Relaxed structures from a DFT study of these cases:
- a Ga vacancy with added H near the interface of amorphous SiO2 on amorphous InGaZnO4 (model 2)
- a Ga vacancy near the interface of amorphous SiO2 on amorphous InGaZnO4 (model 2)

They can include metastable forms and reference structures, such as a clean host or a free molecule. Learned potentials proposed many of the starting structures, and made any amorphous part.

A periodic cell (Ga19In20O150Si35Zn20, charge -3), relaxed in r2SCAN:
244
Lattice="11 0 0 0 11 0 0 0 26.7144" pbc="T T T"
In 8.378 5.81 0.117
In 0.036 9.031 0.102
O 3.501 9.057 0.143
Zn 9.019 1.119 0.236
O 6.998 1.439 0.18
O 7.223 3.965 0.526
Zn 10.687 3.517 0.656
O 6.717 6.991 0.756
O 6.875 9.585 0.967
O 9.788 10.533 1.01
Ga 2.593 10.532 1.132
Zn 2.692 7.567 1.274
O 9.759 7.785 1.299
Zn 6.132 0.363 1.531
O 9.492 2.372 1.746
O 3.997 6.237 1.675
Zn 2.323 2.559 1.775
O 1.46 9.186 1.822
O 4.279 10.995 1.837
O 0.977 4.048 2.055
O 9.063 5.306 2.077
O 1.653 0.844 2.162
In 8.538 9.198 2.32
Zn 10.718 6.504 2.37
Zn 10.573 0.739 2.457
In 7.887 3.408 2.589
In 5.749 6.641 2.61
O 3.63 3.355 2.842
O 1.521 6.822 2.885
O 6.574 1.854 3.221
In 2.879 5.24 3.206
O 7.511 7.597 3.48
Ga 4.546 10.198 3.511
O 8.926 10.832 3.546
O 6.752 5.026 3.637
Ga 1.606 8.555 3.659
O 3.514 8.705 3.693
O 6.371 10.178 3.72
In 0.087 3.63 3.91
Ga 8.521 5.922 3.877
Zn 4.788 2.364 3.997
O 0.152 1.625 4.197
Zn 1.917 0.814 4.316
O 9.113 4.018 4.367
O 4.458 6.262 4.398
O 10.146 6.635 4.385
O 3.885 0.6 4.5
Ga 7.348 0.641 4.512
O 0.905 10.005 4.608
O 1.618 4.647 5.022
Zn 6.894 8.633 5.144
Zn 10.075 0.102 5.165
Ga 5.715 5.127 5.347
O 4.532 3.645 5.511
Ga 3.706 7.71 5.458
O 1.776 7.76 5.518
O 8.647 1.393 5.661
O 5.033 9.02 5.916
O 8.359 9.527 6.026
Ga 2.768 3.614 6.139
O 6.609 6.727 6.12
O 6.22 0.958 6.215
O 2.37 1.793 6.177
In 0.21 6.323 6.238
O 7.004 4.202 6.404
In 4.331 0.065 6.531
In 9.062 3.318 6.481
Ga 1.072 9.471 6.47
O 0.004 10.994 6.912
O 9.429 5.389 6.952
O 3.982 6.67 6.996
O 0.017 3.119 7.185
O 2.693 9.868 7.227
Zn 7.966 0.46 7.348
Zn 6.229 2.667 7.333
Ga 0.929 1.497 7.391
Ga 7.67 5.808 7.363
O 10.843 8.316 7.41
Zn 5.543 7.744 7.526
Ga 9.012 8.813 7.572
O 2.775 4.158 7.884
O 8.154 2.319 8.191
O 1.091 6.114 8.175
Ga 2.979 6.02 8.385
O 8.144 7.41 8.384
O 4.412 0.599 8.56
O 8.442 10.164 8.714
Zn 3.373 2.492 8.892
O 5.321 3.089 8.927
Zn 0.804 3.877 8.87
O 1.573 1.8 9.041
O 5.433 8.832 9.018
O 7.157 5.211 9.072
Ga 0.668 7.786 9.228
In 3.498 9.716 9.184
O 2.589 7.763 9.504
O 4.28 5.891 9.724
Ga 8.721 6.083 9.858
O 0.62 9.637 9.922
Ga 8.585 2.719 9.959
Ga 5.593 4.605 9.961
Zn 9.936 10.589 9.956
O 10.294 7.113 10.214
O 9.33 4.369 10.398
In 7.008 8.897 10.36
In 5.231 1.274 10.487
O 9.462 1.281 10.699
O 1.096 4.103 10.736
O 3.783 2.678 10.872
O 7.081 2.341 11.043
O 3.549 10.718 11.028
Ga 3.716 7.103 11.123
O 7.87 7.061 11.195
O 8.773 9.632 11.416
O 6.215 10.643 11.351
Ga 2.148 2.873 11.581
In 1.545 10.393 11.671
O 5.802 4.802 11.791
O 5.327 7.924 11.84
Zn 10.665 4.697 11.875
In 7.975 0.56 12.078
O 1.072 1.399 12.102
O 2.929 5.872 12.222
In 9.662 7.928 12.231
O 2.684 8.452 12.164
Zn 6.74 3.405 12.715
In 4.384 9.684 12.729
In 6.67 6.421 12.781
O 10.779 6.328 12.886
Zn 1.521 7.031 12.969
O 0.212 9.234 13.14
O 2.411 3.36 13.388
O 6.13 1.81 13.487
O 7.929 4.725 13.64
O 10.227 3.452 13.659
O 2.358 10.575 13.794
O 8.816 0.627 13.908
O 8.155 7.564 13.859
In 0.79 2.09 14.028
In 3.442 5.01 13.975
O 5.418 10.437 14.29
O 5.242 6.204 14.388
Si 1.058 9.865 14.388
Si 9.074 4.094 14.607
Si 5.553 0.971 14.728
O 0.085 0.046 15.027
O 2.177 6.386 15.036
O 4.106 1.576 15.211
Si 9.438 10.926 15.171
Si 8.093 8.078 15.379
O 8.255 3.027 15.53
O 8.97 9.419 15.453
Si 5.219 7.243 15.647
O 3.941 8.232 15.559
O 1.328 8.814 15.588
O 1.58 2.482 15.844
O 9.789 5.027 15.769
O 6.514 8.175 15.761
Si 2.439 7.694 15.927
O 6.514 1.121 16.062
Si 3.139 2.461 16.113
O 3.849 4.019 16.1
O 9.111 0.744 16.529
Si 7.899 1.809 16.511
O 8.671 7.173 16.585
O 5.044 6.272 16.945
Si 9.346 5.819 17.1
Si 4.628 4.77 17.346
O 2.441 7.536 17.546
O 3.218 2.003 17.67
O 5.923 3.948 17.788
O 8.309 4.98 18.02
O 7.864 2.34 18.052
O 10.533 6.228 18.141
O 0.777 0.803 18.393
Si 7.357 3.788 18.519
O 3.663 4.81 18.632
Si 2.054 1.801 18.752
Si 2.554 7.931 19.095
O 1.406 3.194 19.263
O 9.888 9.803 19.257
O 2.97 9.471 19.376
Si 10.883 0.08 19.545
Si 10.855 6.57 19.691
O 1.141 7.54 19.77
O 2.912 1.095 19.947
O 3.659 7.073 19.894
O 7.267 3.83 20.135
Si 3.805 5.487 20.096
O 9.958 1.166 20.341
O 9.708 7.456 20.45
O 0.116 5.162 20.48
Si 2.582 10.607 20.473
Si 1.267 4.022 20.644
Si 9.319 9.021 20.606
O 0.984 10.529 20.617
O 5.236 5.309 20.772
O 2.649 4.804 20.995
O 7.729 9.085 20.98
Si 6.456 4.463 21.381
Si 9.425 0.626 21.783
O 1.017 2.914 21.8
O 9.855 10.017 21.832
O 7.802 0.575 21.887
O 3.253 10.447 21.907
Si 7.286 10.049 22.243
O 5.821 3.276 22.271
O 7.363 5.452 22.257
O 5.699 9.89 22.353
O 10.063 1.559 22.93
Si 4.408 10.602 23.006
Si 0.488 2.301 23.193
O 4.846 1.11 23.363
O 9.651 5.05 23.416
O 8.771 7.441 23.373
Si 8.264 5.899 23.529
Si 5.289 2.632 23.634
O 7.913 9.797 23.723
O 1.396 1.24 24.034
O 3.94 3.366 24.204
O 0.478 3.512 24.24
O 0.982 6.021 24.3
O 3.856 9.893 24.332
Si 8.891 8.688 24.411
Si 10.798 4.931 24.529
O 6.457 2.792 24.757
O 3.289 7.337 24.828
O 7.562 5.648 24.93
O 10.352 9.132 24.853
Si 2.102 6.388 25.417
Si 4.023 8.687 25.392
O 5.62 8.445 25.492
Si 1.213 1.277 25.673
Si 3.469 3.521 25.747
O 8.166 8.24 25.811
O 2.779 4.967 25.937
O 10.235 4.933 26.065
O 10.782 1.835 26.182
O 2.371 2.381 26.258
O 1.565 10.826 26.273
Si 6.379 2.88 26.389
O 1.339 7.166 26.6
Si 6.764 8.372 26.61
O 4.772 3.159 26.669

A periodic cell (Ga19In20O150Si35Zn20, net moment 1 μB), relaxed in r2SCAN:
244
Lattice="11 0 0 0 11 0 0 0 26.7144" pbc="T T T"
O 4.723 3.224 -0.001
O 3.43 9.138 0.015
In 10.959 9.064 0.039
In 8.402 5.904 0.142
Zn 9.004 1.202 0.241
O 6.972 1.541 0.185
Zn 10.703 3.562 0.645
O 7.194 4.056 0.595
O 6.625 6.994 0.708
O 6.759 9.563 0.889
Zn 5.879 0.266 1.003
O 9.714 10.569 0.988
Ga 2.504 10.558 1.072
Zn 2.658 7.624 1.206
O 9.673 7.81 1.245
O 3.921 6.296 1.702
O 4.199 0.042 1.767
O 9.519 2.436 1.8
Zn 2.334 2.573 1.78
O 1.436 9.195 1.802
O 1.596 0.867 2.149
O 0.999 4.09 2.056
O 9.066 5.365 2.124
In 8.444 9.27 2.249
Zn 10.672 6.615 2.371
Zn 10.532 0.749 2.46
In 7.877 3.47 2.595
In 5.703 6.675 2.586
O 1.454 6.867 2.947
O 3.535 3.362 2.994
In 2.805 5.277 3.193
O 6.585 2.014 3.333
O 7.453 7.661 3.438
Ga 4.55 10.274 3.438
Ga 1.626 8.617 3.639
O 8.935 10.827 3.559
O 6.735 5.095 3.664
O 3.533 8.763 3.703
O 6.355 10.211 3.731
In 0.036 3.634 3.844
Ga 8.473 6.004 3.871
Zn 4.813 2.405 4.051
O 0.149 1.653 4.247
Zn 1.905 0.844 4.255
Ga 7.341 0.699 4.426
O 9.108 4.082 4.427
O 4.432 6.272 4.439
O 10.048 6.771 4.439
O 3.84 0.629 4.462
O 0.916 10.035 4.63
O 1.543 4.66 5.084
Zn 6.863 8.703 5.082
Zn 10.094 0.143 5.185
Ga 5.731 5.167 5.349
Ga 3.714 7.738 5.462
O 1.793 7.807 5.55
O 4.577 3.656 5.634
O 8.61 1.339 5.672
O 5.032 9.03 5.967
O 6.114 1.054 6.145
Ga 2.772 3.632 6.145
In 0.24 6.349 6.116
O 6.699 6.761 6.135
O 8.247 9.577 6.119
O 2.404 1.809 6.253
In 8.97 3.243 6.446
In 4.275 0.107 6.501
O 6.986 4.248 6.477
Ga 1.105 9.499 6.48
O 0.038 0.004 6.957
O 9.52 5.312 7.096
O 3.978 6.74 7.064
Zn 7.721 0.386 7.275
Zn 5.978 2.746 7.316
O 10.893 3.011 7.334
O 2.699 9.895 7.313
Ga 0.969 1.515 7.422
Ga 7.725 5.806 7.377
O 10.855 8.346 7.443
Zn 5.609 7.764 7.463
Ga 9.045 8.84 7.554
O 2.804 4.23 7.861
O 7.835 2.258 8.125
O 1.063 6.153 8.132
Ga 2.974 6.033 8.4
O 4.856 0.223 8.529
O 8.299 7.399 8.47
Zn 0.036 4.475 8.631
O 8.368 10.127 8.761
O 1.815 1.554 9.087
O 7.075 5.312 9.103
O 5.154 3.031 9.165
Ga 0.648 7.776 9.218
O 5.462 8.434 9.182
In 3.668 9.553 9.15
Zn 3.041 3.102 9.38
O 2.575 7.679 9.64
Ga 8.56 2.66 9.747
O 9.96 1.478 9.871
O 4.06 5.628 9.922
Ga 8.739 6.053 9.883
Zn 9.907 10.556 9.933
O 9.416 4.303 9.963
Ga 5.624 4.651 10.018
O 0.515 9.489 10.052
In 7.204 8.841 10.182
In 5.366 1.149 10.295
O 10.481 6.826 10.312
Ga 0.6 2.098 10.37
O 1.099 3.884 10.377
O 3.561 10.591 10.985
O 7.403 2.017 11.089
O 3.826 2.449 11.251
Ga 3.61 6.945 11.26
O 7.97 7.06 11.254
O 6.211 10.443 11.301
Zn 0.465 5.252 11.518
O 8.866 9.686 11.463
In 1.62 10.16 11.718
O 6.015 4.641 11.832
O 0.724 1.067 11.857
O 5.266 7.613 11.943
In 9.702 7.922 12.325
In 7.759 0.301 12.408
O 3.312 2.154 12.423
O 2.677 5.741 12.386
O 2.766 8.427 12.383
In 4.619 9.539 12.559
Zn 7.037 3.261 12.724
In 6.768 6.308 12.854
O 10.9 6.343 12.923
Zn 1.498 7.264 13.387
O 0.338 9.14 13.357
O 6.334 1.656 13.493
In 1.121 1.966 13.659
O 10.395 3.007 13.839
O 8.16 4.45 13.777
O 2.054 0.04 13.893
O 8.261 7.432 13.914
In 3.444 5.213 14.191
O 5.358 10.388 14.227
O 8.488 10.865 14.198
O 5.317 6.241 14.489
O 2.384 3.387 14.635
Si 0.991 10.032 14.578
Si 5.607 0.883 14.733
Si 9.289 3.752 14.752
O 10.891 0.01 15.245
O 4.203 1.6 15.169
O 2.213 6.608 15.186
Si 8.235 7.787 15.501
Si 9.343 10.535 15.48
O 8.457 2.689 15.688
O 4.112 8.308 15.69
O 1.603 9.096 15.73
Si 3.32 2.739 15.811
Si 5.369 7.303 15.759
O 6.689 8.199 15.792
O 9.322 8.94 15.791
O 10.047 4.712 15.873
O 6.447 1.036 16.116
Si 2.6 7.894 16.105
O 4.219 4.092 16.152
O 8.49 6.6 16.555
Si 7.862 1.567 16.678
O 8.855 0.304 16.802
O 2.407 2.232 17.013
O 5.201 6.369 17.072
Si 9.514 5.518 17.177
Si 4.88 4.849 17.468
O 2.552 7.633 17.679
O 6.198 4.099 17.91
O 10.609 6.279 18.117
O 0.487 0.891 18.239
O 7.744 2.11 18.198
O 8.746 4.557 18.22
Si 1.778 1.876 18.454
O 3.772 4.773 18.622
Si 7.533 3.622 18.692
O 1.295 3.231 19.181
O 2.91 1.107 19.336
Si 2.603 7.955 19.258
O 9.881 9.801 19.254
Si 10.778 0.145 19.502
O 3.066 9.468 19.558
Si 10.872 6.604 19.7
O 1.145 7.592 19.829
O 3.66 7.003 20.001
Si 3.831 5.412 20.123
O 9.85 1.198 20.325
O 7.368 3.713 20.288
Si 2.62 10.829 20.312
O 9.691 7.464 20.425
O 0.131 5.194 20.483
O 1.022 10.764 20.491
Si 1.229 4.002 20.607
Si 9.301 9.03 20.601
O 5.274 5.199 20.748
O 2.658 4.69 20.951
O 7.708 9.098 20.95
Si 6.458 4.378 21.45
O 3.312 0.036 21.744
O 0.975 2.874 21.741
Si 9.376 0.638 21.78
O 9.86 10.039 21.806
O 7.756 0.583 21.882
O 5.606 9.963 22.22
Si 7.204 10.064 22.185
O 5.768 3.191 22.298
O 7.275 5.415 22.344
O 10.024 1.567 22.923
Si 4.366 10.718 22.926
Si 0.453 2.305 23.16
O 9.587 5.021 23.428
O 8.734 7.426 23.355
O 4.934 1.067 23.616
Si 8.219 5.893 23.565
Si 5.278 2.638 23.711
O 7.8 9.769 23.668
O 1.358 1.26 24.028
O 3.699 9.816 24.085
O 3.901 3.361 24.23
O 0.467 3.529 24.198
O 0.91 6.044 24.288
Si 8.811 8.698 24.361
Si 10.753 4.927 24.517
O 6.441 2.946 24.806
O 3.222 7.319 24.796
O 10.259 9.18 24.813
O 7.552 5.687 24.991
Si 3.926 8.716 25.255
Si 2.03 6.397 25.4
O 5.531 8.497 25.395
Si 1.153 1.317 25.655
Si 3.417 3.546 25.76
O 8.091 8.26 25.772
O 2.699 4.979 25.948
O 10.217 4.944 26.068
O 10.735 1.898 26.178
O 2.338 2.382 26.282
O 1.448 10.85 26.257
Si 6.344 3.005 26.428
Si 6.663 8.346 26.519
O 1.283 7.2 26.587

A periodic cell (Ga19In20O150Si35Zn20, charge +2, net moment 1 μB), relaxed in r2SCAN:
244
Lattice="11 0 0 0 11 0 0 0 26.7144" pbc="T T T"
O 3.445 9.132 0.036
In 8.34 5.828 0.072
In 10.985 9.059 0.081
Zn 9 1.218 0.221
O 6.961 1.511 0.198
Zn 10.71 3.563 0.581
O 7.178 4.013 0.587
O 6.619 6.954 0.735
Zn 5.838 0.207 0.921
O 6.753 9.527 0.901
Ga 2.514 10.535 1.087
O 9.714 10.617 1.076
Zn 2.671 7.595 1.189
O 9.697 7.908 1.334
Zn 2.352 2.535 1.707
O 3.923 6.25 1.686
O 4.197 0.048 1.791
O 9.546 2.439 1.801
O 1.455 9.18 1.82
O 1.036 4.062 1.974
O 9.054 5.389 2.064
O 1.585 0.853 2.2
In 8.384 9.249 2.301
Zn 10.666 6.623 2.361
Zn 10.508 0.728 2.505
In 7.865 3.443 2.565
In 5.687 6.63 2.602
O 1.459 6.835 2.925
O 3.472 3.286 3.03
In 2.794 5.235 3.151
O 6.595 2.021 3.416
Ga 4.568 10.225 3.434
O 7.424 7.632 3.473
Ga 1.647 8.575 3.643
O 8.954 10.832 3.584
In 0.065 3.584 3.727
O 6.751 5.052 3.671
O 3.56 8.707 3.708
Ga 8.48 5.992 3.828
O 6.38 10.177 3.765
Zn 4.78 2.344 4.032
O 0.076 1.591 4.216
Zn 1.883 0.812 4.337
O 9.146 4.045 4.314
O 4.411 6.163 4.434
O 10.05 6.746 4.412
O 3.841 0.563 4.497
Ga 7.294 0.69 4.505
O 0.911 9.985 4.643
O 1.512 4.606 5.048
Zn 6.874 8.623 5.149
Zn 10.034 10.987 5.243
Ga 5.737 5.073 5.35
Ga 3.711 7.618 5.476
O 1.795 7.743 5.538
O 4.592 3.554 5.677
O 8.611 1.296 5.765
O 5.048 8.895 5.974
Ga 2.734 3.596 6.11
In 0.233 6.296 6.106
O 8.335 9.507 6.119
O 6.152 0.894 6.181
O 2.232 1.795 6.201
O 6.635 6.623 6.154
In 9.05 3.258 6.279
O 7.058 4.088 6.487
Ga 1.102 9.41 6.484
In 4.338 10.904 6.469
O 9.517 5.257 6.963
O 10.989 10.901 6.956
O 3.939 6.601 7.075
Zn 7.793 0.247 7.313
Zn 5.985 2.655 7.255
O 2.696 9.838 7.285
Ga 0.844 1.444 7.436
O 10.742 2.902 7.442
Ga 7.735 5.718 7.364
O 10.881 8.274 7.485
Zn 5.549 7.597 7.55
Ga 9.059 8.759 7.626
O 2.809 4.032 7.88
O 1.057 6.026 8.118
Ga 2.93 5.867 8.418
O 8.311 7.271 8.384
O 4.464 0.59 8.493
O 7.488 1.849 8.502
Zn 0.026 4.405 8.7
Zn 3.34 2.374 8.8
O 8.319 9.995 8.826
O 5.468 8.76 8.993
O 1.704 1.409 9.091
O 6.952 5.346 9.068
In 3.559 9.618 9.182
O 5.131 3.05 9.269
Ga 0.616 7.686 9.258
O 2.494 7.717 9.607
Ga 8.611 2.575 9.83
O 9.282 4.268 9.806
In 5.932 1.182 9.907
O 4.071 5.76 9.909
Ga 8.661 6.035 9.856
O 10.003 1.404 9.992
Ga 5.554 4.69 10.061
Zn 9.716 10.509 10.108
O 0.253 9.329 10.248
O 10.433 6.692 10.289
In 6.963 8.806 10.409
Ga 0.657 2.072 10.469
O 0.904 3.87 10.459
O 3.397 10.552 10.992
O 7.482 2.085 11.247
O 7.949 7.051 11.233
Ga 3.604 6.984 11.289
O 6.084 10.611 11.254
O 3.348 2.887 11.635
Zn 0.288 5.189 11.601
O 8.641 9.688 11.617
In 1.524 10.082 11.72
O 5.928 4.726 11.863
O 5.322 7.84 11.851
O 0.943 1.137 12.015
O 4.149 2.06 12.006
In 9.706 7.968 12.284
O 2.754 5.687 12.424
O 2.747 8.312 12.373
In 7.544 0.306 12.612
Zn 7.045 3.388 12.726
In 4.415 9.706 12.678
In 6.76 6.402 12.873
O 10.86 6.391 12.945
Zn 1.527 7.145 13.402
O 0.357 9.173 13.383
O 6.339 1.895 13.678
O 8.105 4.756 13.66
O 9.118 0.651 13.843
In 0.745 1.997 13.838
O 10.378 3.444 13.822
O 2.52 10.622 13.783
O 8.247 7.616 13.887
O 5.756 10.502 14.087
In 3.485 5.127 14.214
O 5.3 6.311 14.442
O 2.463 3.107 14.491
Si 1.268 9.941 14.517
Si 9.198 4.116 14.705
Si 5.761 0.952 14.856
O 0.304 0.191 15.06
O 2.25 6.532 15.218
Si 9.623 10.988 15.196
O 4.307 1.421 15.416
Si 8.245 8.133 15.423
O 9.133 9.484 15.434
O 8.293 3.058 15.562
O 4.1 8.296 15.747
Si 3.309 2.599 15.797
Si 5.38 7.307 15.758
O 6.665 8.254 15.795
O 1.557 9.003 15.785
O 9.896 5.039 15.866
O 4.144 4.033 16.088
O 6.74 1.008 16.151
Si 2.595 7.819 16.159
O 9.313 0.831 16.52
Si 8.064 1.845 16.591
O 8.832 7.223 16.599
O 2.331 2.207 16.99
O 5.276 6.268 17.003
Si 9.444 5.859 17.191
Si 4.82 4.787 17.43
O 2.546 7.566 17.728
O 6.029 3.889 17.928
O 8.046 2.374 18.111
O 8.354 5.037 18.058
O 10.618 6.258 18.23
O 0.479 0.845 18.272
Si 1.753 1.851 18.463
Si 7.498 3.799 18.625
O 3.689 4.828 18.559
O 1.271 3.21 19.183
O 2.902 1.096 19.333
Si 2.605 7.939 19.302
O 9.867 9.777 19.302
Si 10.776 0.116 19.545
O 3.068 9.46 19.55
Si 10.892 6.594 19.802
O 1.159 7.589 19.907
O 3.669 6.994 20.043
Si 3.821 5.398 20.09
O 7.436 3.808 20.232
Si 2.62 10.816 20.313
O 9.844 1.171 20.362
O 9.709 7.447 20.525
O 1.026 10.739 20.523
Si 1.244 3.969 20.618
O 0.152 5.172 20.56
O 5.283 5.156 20.653
Si 9.305 9.01 20.662
O 2.685 4.641 20.936
O 7.711 9.07 21.006
Si 6.492 4.421 21.4
O 3.314 0.02 21.746
O 1.001 2.833 21.748
Si 9.369 0.623 21.819
O 7.751 0.559 21.937
O 9.859 10.026 21.863
O 5.6 9.931 22.25
Si 7.196 10.04 22.227
O 5.843 3.235 22.288
O 7.274 5.506 22.279
Si 4.369 10.72 22.926
O 10.021 1.562 22.954
Si 0.457 2.288 23.161
O 9.559 4.989 23.404
O 8.808 7.42 23.41
Si 8.214 5.902 23.528
O 4.948 1.088 23.569
Si 5.305 2.652 23.671
O 7.768 9.735 23.725
O 1.363 1.241 24.036
O 3.715 9.853 24.127
O 3.924 3.369 24.207
O 0.474 3.523 24.195
O 0.883 6.051 24.279
Si 8.808 8.694 24.407
Si 10.737 4.917 24.479
O 6.45 2.917 24.802
O 3.197 7.337 24.799
O 7.494 5.666 24.93
O 10.221 9.257 24.899
Si 3.927 8.717 25.259
Si 2.011 6.396 25.383
O 5.528 8.465 25.416
Si 1.151 1.3 25.65
Si 3.416 3.545 25.726
O 8.1 8.191 25.813
O 2.688 4.973 25.921
O 10.186 4.937 26.034
O 10.73 1.879 26.174
O 2.338 2.373 26.276
O 1.44 10.847 26.298
Si 6.323 2.967 26.412
Si 6.659 8.298 26.533
O 1.271 7.188 26.592
O 4.707 3.204 26.704

A periodic cell (Ga19In20O150Si35Zn20, charge +3), relaxed in r2SCAN:
244
Lattice="11 0 0 0 11 0 0 0 26.7144" pbc="T T T"
O 3.458 9.12 0.048
In 8.362 5.834 0.071
In 10.981 9.064 0.066
Zn 9.021 1.212 0.228
O 6.983 1.516 0.219
Zn 10.74 3.565 0.565
O 7.203 4.016 0.587
O 6.627 6.94 0.722
Zn 5.852 0.194 0.899
O 6.758 9.514 0.902
Ga 2.526 10.533 1.087
O 9.722 10.604 1.058
Zn 2.668 7.598 1.185
O 9.705 7.893 1.325
Zn 2.386 2.529 1.695
O 3.919 6.258 1.688
O 4.214 0.051 1.78
O 9.585 2.46 1.823
O 1.462 9.176 1.824
O 1.07 4.071 1.962
O 9.076 5.39 2.076
O 1.614 0.85 2.204
In 8.411 9.263 2.282
Zn 10.677 6.624 2.354
Zn 10.537 0.73 2.486
In 7.882 3.446 2.564
In 5.695 6.634 2.584
O 1.454 6.835 2.952
O 3.473 3.28 3.055
In 2.794 5.23 3.14
O 6.622 2.03 3.438
Ga 4.566 10.232 3.422
O 7.43 7.639 3.46
Ga 1.648 8.584 3.643
O 8.936 10.829 3.597
In 0.058 3.569 3.681
O 6.76 5.056 3.655
O 3.556 8.718 3.725
Ga 8.484 6.008 3.82
O 6.366 10.177 3.777
Zn 4.804 2.342 4.025
Zn 1.901 0.824 4.312
O 0.107 1.608 4.256
O 9.168 4.062 4.335
O 4.416 6.164 4.426
O 3.851 0.571 4.497
Ga 7.333 0.67 4.482
O 10.035 6.764 4.45
O 0.917 9.988 4.652
O 1.507 4.597 5.063
Zn 6.882 8.639 5.122
Zn 10.082 0.02 5.206
Ga 5.748 5.074 5.325
Ga 3.718 7.618 5.465
O 1.801 7.746 5.559
O 4.611 3.558 5.686
O 8.633 1.284 5.77
O 5.054 8.891 5.983
Ga 2.748 3.59 6.099
In 0.257 6.284 6.09
O 6.65 6.609 6.143
O 8.305 9.503 6.15
O 6.17 0.895 6.204
O 2.27 1.787 6.242
In 9.088 3.234 6.273
O 7.1 4.084 6.449
Ga 1.104 9.406 6.49
In 4.349 10.904 6.457
O 10.988 10.892 6.967
O 9.572 5.217 7.065
O 3.96 6.595 7.068
Zn 6.021 2.659 7.205
Zn 7.827 0.242 7.3
Ga 7.758 5.696 7.33
O 2.698 9.852 7.292
Ga 0.865 1.423 7.439
O 10.71 2.844 7.544
Zn 5.576 7.614 7.518
O 10.882 8.268 7.511
Ga 9.057 8.749 7.625
O 2.801 4.011 7.885
O 1.08 6.029 8.138
Ga 2.953 5.842 8.387
O 8.263 7.268 8.363
O 4.485 0.558 8.513
O 7.573 1.877 8.501
Zn 0.018 4.426 8.655
Zn 3.379 2.337 8.757
O 8.324 9.986 8.848
O 5.449 8.697 9.022
O 1.737 1.382 9.103
O 7.051 5.224 9.057
O 5.177 3.037 9.193
In 3.574 9.628 9.174
Ga 0.632 7.68 9.263
O 2.523 7.714 9.619
Ga 8.636 6.065 9.835
In 5.997 1.181 9.86
Ga 8.652 2.59 9.868
O 4.089 5.72 9.895
O 9.355 4.296 10.047
Ga 5.592 4.658 10.026
O 10.01 1.388 10.092
Zn 9.729 10.489 10.113
O 10.392 6.728 10.271
O 0.276 9.325 10.267
In 6.976 8.84 10.39
Ga 0.687 2.017 10.47
O 0.866 3.851 10.477
O 3.405 10.454 11.042
O 7.477 2.103 11.246
Ga 3.654 7.021 11.192
O 7.918 7.065 11.22
O 6.09 10.628 11.238
O 3.7 3.182 11.529
Zn 10.858 5.054 11.551
O 8.645 9.696 11.634
O 5.938 4.74 11.829
In 1.528 10.05 11.751
O 2.704 3.764 11.874
O 5.318 7.85 11.851
O 1.05 1.148 12.043
In 9.67 7.966 12.285
O 2.888 5.591 12.436
O 2.738 8.145 12.402
In 7.533 0.323 12.606
Zn 7.018 3.394 12.725
In 4.425 9.662 12.724
O 10.787 6.335 12.912
In 6.738 6.41 12.866
Zn 1.428 7.096 13.386
O 0.376 9.097 13.407
O 6.25 1.903 13.63
O 8.092 4.779 13.623
O 10.373 3.51 13.732
O 9.141 0.691 13.801
In 0.712 2.031 13.838
O 2.558 10.496 13.784
O 8.214 7.623 13.882
O 5.779 10.496 14.094
In 3.486 5.14 14.362
O 2.442 3.116 14.539
O 5.294 6.307 14.46
Si 1.275 9.9 14.537
Si 9.196 4.153 14.664
Si 5.744 0.96 14.842
O 0.316 0.182 15.007
Si 9.626 0.006 15.156
O 2.196 6.549 15.207
O 4.284 1.391 15.419
Si 8.235 8.148 15.418
O 9.103 9.513 15.382
O 8.312 3.064 15.496
Si 3.293 2.567 15.828
O 9.894 5.056 15.835
Si 5.375 7.298 15.787
O 6.659 8.243 15.822
O 4.082 8.272 15.752
O 1.536 9.006 15.839
O 6.75 1.05 16.112
O 4.14 4 16.13
Si 2.575 7.816 16.185
O 9.332 0.857 16.474
Si 8.083 1.873 16.555
O 8.874 7.254 16.576
O 2.314 2.168 17.008
O 5.255 6.247 17.016
Si 9.448 5.874 17.174
Si 4.817 4.766 17.475
O 2.552 7.526 17.744
O 6.032 3.871 17.945
O 8.328 5.066 18.014
O 8.085 2.407 18.07
O 10.618 6.241 18.223
O 0.463 0.82 18.285
Si 1.736 1.822 18.488
Si 7.515 3.812 18.616
O 3.678 4.807 18.587
O 1.265 3.192 19.191
O 2.891 1.07 19.348
Si 2.601 7.914 19.323
O 9.85 9.755 19.306
Si 10.764 0.089 19.561
O 3.062 9.435 19.557
Si 10.881 6.574 19.803
O 1.149 7.566 19.91
Si 3.811 5.374 20.123
O 3.663 6.97 20.067
O 7.462 3.819 20.221
Si 2.611 10.789 20.329
O 9.838 1.149 20.375
O 9.693 7.424 20.518
O 1.017 10.706 20.531
Si 1.229 3.949 20.629
O 0.138 5.151 20.556
O 5.279 5.12 20.661
Si 9.288 8.987 20.666
O 2.669 4.62 20.96
O 7.696 9.047 21.011
Si 6.508 4.406 21.399
O 3.304 -0.001 21.759
Si 9.36 0.6 21.831
O 0.98 2.81 21.75
O 7.742 0.54 21.94
O 9.847 10.001 21.867
Si 7.184 10.021 22.231
O 5.882 3.211 22.289
O 7.279 5.501 22.272
O 5.589 9.912 22.258
Si 4.365 10.711 22.935
O 10.014 1.534 22.97
Si 0.447 2.268 23.169
O 9.568 4.985 23.397
O 8.809 7.414 23.401
Si 8.223 5.895 23.517
O 4.953 1.079 23.57
Si 5.328 2.638 23.672
O 7.761 9.721 23.729
O 1.366 1.231 24.039
O 3.713 9.854 24.146
O 3.952 3.369 24.206
O 0.467 3.508 24.198
O 0.895 6.039 24.276
Si 8.814 8.688 24.399
Si 10.745 4.911 24.474
O 6.47 2.9 24.808
O 3.204 7.33 24.805
O 7.507 5.658 24.924
O 10.232 9.243 24.879
Si 3.934 8.71 25.265
Si 2.018 6.387 25.385
O 5.536 8.46 25.413
Si 1.169 1.294 25.653
Si 3.438 3.542 25.723
O 8.111 8.18 25.81
O 2.698 4.964 25.922
O 10.193 4.937 26.03
O 10.753 1.876 26.19
O 2.363 2.363 26.274
O 1.453 10.839 26.3
Si 6.343 2.967 26.417
Si 6.668 8.29 26.527
O 1.273 7.178 26.594
O 4.727 3.207 26.709
